Relaxed point defects in HfSb (Cmcm)

Each is one defect in a periodic cell, named by the atoms that it adds and removes. Nearby atoms may have rearranged, and its site needn't be the most stable one. Unless it was free, the lattice is the bulk crystal's, which may come from another functional.

One interstitial O atom (Hf30OSb30), relaxed in r2SCAN with the lattice free:
61
Lattice="0 10.4162 0 -9.5337 -5.2081 0 0 0 13.9145" pbc="T T T"
Sb -7.625 1.459 0.684
Sb -3.808 1.473 0.673
Sb -0.022 1.49 0.654
Sb -5.695 6.698 0.654
Sb -1.909 6.681 0.673
Hf -5.714 -0.741 1.491
Hf -1.893 -0.727 1.492
Hf -3.823 4.481 1.492
Hf -0.003 4.468 1.491
Hf -7.625 4.443 1.611
Sb -3.806 -1.759 3.476
Sb -7.625 -1.707 3.476
Hf -7.625 1.241 3.476
Hf -3.723 1.194 3.476
Hf -0.081 1.202 3.476
Sb -5.617 3.307 3.476
Sb -1.911 3.449 3.476
O -7.625 5.644 3.476
Hf -5.636 6.41 3.476
Hf -1.994 6.402 3.476
Sb -0.1 8.516 3.476
Hf -7.625 4.443 5.341
Hf -5.714 -0.74 5.461
Hf -1.893 -0.727 5.46
Hf -3.823 4.481 5.46
Hf -0.003 4.468 5.461
Sb -7.625 1.459 6.268
Sb -3.808 1.473 6.279
Sb -0.022 1.49 6.298
Sb -5.695 6.698 6.298
Sb -1.909 6.681 6.279
Sb -7.625 -1.475 7.634
Sb -3.802 -1.472 7.64
Sb -9.522 3.734 7.621
Sb -5.728 3.734 7.621
Sb -1.914 3.736 7.64
Hf -7.625 5.946 8.448
Hf -9.529 0.739 8.454
Hf -5.722 0.739 8.454
Hf -1.906 0.734 8.469
Hf -3.811 5.942 8.469
Sb -9.527 -3.415 10.433
Hf -7.625 -1.216 10.433
Hf -3.807 -1.212 10.433
Sb -7.625 1.781 10.433
Sb -3.822 1.795 10.433
Hf -9.505 4 10.433
Hf -5.746 4 10.433
Hf -1.91 3.996 10.433
Sb -5.724 7.001 10.433
Sb -1.894 7.003 10.433
Hf -9.529 0.739 12.413
Hf -5.722 0.739 12.413
Hf -1.906 0.734 12.398
Hf -7.625 5.946 12.418
Hf -3.811 5.942 12.398
Sb -7.625 -1.475 13.232
Sb -3.802 -1.472 13.227
Sb -9.522 3.734 13.245
Sb -5.728 3.734 13.245
Sb -1.914 3.736 13.227
